Relaxed structures: R-3m Bi(0001) on Fm-3m CaS(100)

7 cells of Bi(0001) on 8 of CaS(100), with [10-10] along [011]; the film is strained by +2.6% and +1.5% in the plane and −2.6% along its normal. The learned potential PET-MAD placed the film on the substrate, for up to three pairs of terminations. DFT then relaxed up to 6 Å on each side of the interface, with the rest of the substrate held and the rest of the film rigid, and the same atoms of each slab alone.

The interface (Bi42Ca56S56), relaxed in r2SCAN+rVV10:
154
Lattice="-8.0386 0 0 -4.0193 -16.0772 0 0 0 43.2" pbc="T T F"
S -10.045 -14.069 6.653
S -6.026 -14.069 6.653
Ca -8.035 -12.061 6.734
Ca -4.016 -12.061 6.734
S -10.045 -10.05 6.653
S -6.026 -10.05 6.653
Ca -8.035 -8.041 6.734
Ca -4.016 -8.041 6.734
S -6.026 -6.031 6.653
S -2.006 -6.031 6.653
Ca -8.035 -4.022 6.734
Ca -4.016 -4.022 6.734
S -6.026 -2.012 6.653
S -2.006 -2.012 6.653
Ca -8.035 -0.003 6.734
Ca -4.016 -0.003 6.734
Ca -10.046 -14.068 9.493
Ca -6.027 -14.068 9.493
S -8.038 -12.058 9.527
S -4.019 -12.058 9.527
Ca -10.046 -10.049 9.493
Ca -6.027 -10.049 9.493
S -8.038 -8.039 9.527
S -4.019 -8.039 9.527
Ca -6.027 -6.03 9.493
Ca -2.007 -6.03 9.493
S -8.038 -4.02 9.527
S -4.019 -4.02 9.527
Ca -6.027 -2.01 9.493
Ca -2.007 -2.01 9.493
S -4.019 -0.001 9.527
S 0 -0.001 9.527
S -10.048 -14.067 12.35
S -6.029 -14.067 12.35
Ca -8.039 -12.058 12.35
Ca -4.019 -12.058 12.35
S -10.048 -10.048 12.35
S -6.029 -10.048 12.35
Ca -8.039 -8.039 12.35
Ca -4.019 -8.039 12.35
S -6.029 -6.029 12.35
S -2.01 -6.029 12.35
Ca -8.039 -4.019 12.35
Ca -4.019 -4.019 12.35
S -6.029 -2.01 12.35
S -2.01 -2.01 12.35
Ca -4.019 0 12.35
Ca 0 0 12.35
Ca -10.048 -14.067 15.192
Ca -6.029 -14.067 15.192
S -8.039 -12.058 15.192
S -4.019 -12.058 15.192
Ca -10.048 -10.048 15.192
Ca -6.029 -10.048 15.192
S -8.039 -8.039 15.192
S -4.019 -8.039 15.192
Ca -6.029 -6.029 15.192
Ca -2.01 -6.029 15.192
S -8.039 -4.019 15.192
S -4.019 -4.019 15.192
Ca -6.029 -2.01 15.192
Ca -2.01 -2.01 15.192
S -4.019 0 15.192
S 0 0 15.192
S -10.048 -14.067 18.034
S -6.029 -14.067 18.034
Ca -8.039 -12.058 18.034
Ca -4.019 -12.058 18.034
S -10.048 -10.048 18.034
S -6.029 -10.048 18.034
Ca -8.039 -8.039 18.034
Ca -4.019 -8.039 18.034
S -6.029 -6.029 18.034
S -2.01 -6.029 18.034
Ca -8.039 -4.019 18.034
Ca -4.019 -4.019 18.034
S -6.029 -2.01 18.034
S -2.01 -2.01 18.034
Ca -4.019 0 18.034
Ca 0 0 18.034
Ca -10.047 -14.066 20.884
Ca -6.024 -14.067 20.881
S -8.037 -12.058 20.857
S -4.016 -12.057 20.868
Ca -10.046 -10.047 20.886
Ca -6.025 -10.049 20.885
S -8.036 -8.039 20.864
S -4.016 -8.038 20.864
Ca -6.027 -6.03 20.886
Ca -2.006 -6.028 20.885
S -8.035 -4.019 20.868
S -4.017 -4.019 20.857
Ca -6.028 -2.01 20.884
Ca -2.005 -2.01 20.881
S -8.035 0 20.868
S -4.018 0 20.853
Ca -8.035 -12.064 23.642
Ca -4.016 -4.012 23.643
Ca -4.017 0 23.635
S -10.045 -14.067 23.737
S -6.026 -14.071 23.721
Ca -4.013 -12.053 23.662
S -6.025 -10.055 23.73
S -10.044 -10.045 23.737
Ca -8.033 -8.047 23.656
Ca -4.014 -8.03 23.656
S -6.025 -6.032 23.736
S -2.006 -6.022 23.73
Ca -8.032 -4.023 23.662
S -6.026 -2.009 23.737
S -2.007 -2.005 23.721
Ca -8.031 0 23.661
Bi -4.164 -13.796 26.914
Bi -8.182 -2.314 26.915
Bi -8.139 -11.488 26.998
Bi -4.144 -9.21 26.953
Bi -8.162 -6.899 26.956
Bi -4.121 -4.621 26.996
Bi -4.11 -0.017 27.012
Bi -10.831 -11.513 28.513
Bi -6.803 -9.185 28.541
Bi -2.785 -6.927 28.54
Bi -6.81 -4.599 28.515
Bi -6.816 -0.017 28.495
Bi -6.799 -13.788 28.555
Bi -2.78 -2.324 28.554
Bi -9.512 -13.797 30.9
Bi -5.493 -11.497 30.904
Bi -9.512 -9.205 30.902
Bi -5.493 -6.903 30.902
Bi -1.474 -4.611 30.904
Bi -5.493 -2.31 30.9
Bi -1.474 -0.015 30.905
Bi -4.152 -13.799 32.464
Bi -8.171 -11.502 32.464
Bi -4.152 -9.205 32.464
Bi -8.171 -6.908 32.464
Bi -4.152 -4.612 32.464
Bi -8.171 -2.315 32.464
Bi -4.152 -0.018 32.464
Bi -6.806 -13.783 34.973
Bi -10.826 -11.486 34.973
Bi -6.806 -9.189 34.973
Bi -2.787 -6.893 34.973
Bi -6.806 -4.596 34.973
Bi -2.787 -2.299 34.973
Bi -6.807 -0.002 34.973
Bi -9.475 -13.787 36.528
Bi -5.455 -11.49 36.528
Bi -9.475 -9.193 36.528
Bi -5.455 -6.897 36.528
Bi -1.436 -4.6 36.528
Bi -5.456 -2.303 36.528
Bi -1.436 -0.006 36.528

The strained slab of R-3m Bi(0001) alone (Bi42), relaxed in r2SCAN+rVV10:
42
Lattice="-8.0386 0 0 -4.0193 -16.0772 0 0 0 23.04" pbc="T T F"
Bi -4.134 -13.794 6.714
Bi -8.153 -11.497 6.714
Bi -4.134 -9.2 6.714
Bi -8.153 -6.904 6.714
Bi -4.134 -4.607 6.714
Bi -8.153 -2.31 6.714
Bi -4.134 -0.013 6.714
Bi -6.814 -13.796 8.299
Bi -10.834 -11.499 8.299
Bi -6.814 -9.202 8.299
Bi -2.795 -6.905 8.299
Bi -6.814 -4.609 8.299
Bi -2.795 -2.312 8.299
Bi -6.814 -0.015 8.299
Bi -9.486 -13.793 10.715
Bi -5.467 -11.496 10.715
Bi -9.486 -9.199 10.715
Bi -5.467 -6.903 10.715
Bi -1.448 -4.606 10.715
Bi -5.467 -2.309 10.715
Bi -1.448 -0.012 10.715
Bi -4.125 -13.796 12.277
Bi -8.144 -11.499 12.277
Bi -4.125 -9.203 12.277
Bi -8.144 -6.906 12.277
Bi -4.125 -4.609 12.277
Bi -8.144 -2.312 12.277
Bi -4.125 -0.016 12.277
Bi -6.779 -13.78 14.787
Bi -10.799 -11.483 14.787
Bi -6.779 -9.187 14.787
Bi -2.76 -6.89 14.787
Bi -6.779 -4.593 14.787
Bi -2.76 -2.297 14.787
Bi -6.779 0 14.787
Bi -9.448 -13.784 16.342
Bi -5.428 -11.488 16.342
Bi -9.448 -9.191 16.342
Bi -5.428 -6.894 16.342
Bi -1.409 -4.597 16.342
Bi -5.428 -2.301 16.342
Bi -1.409 -0.004 16.342
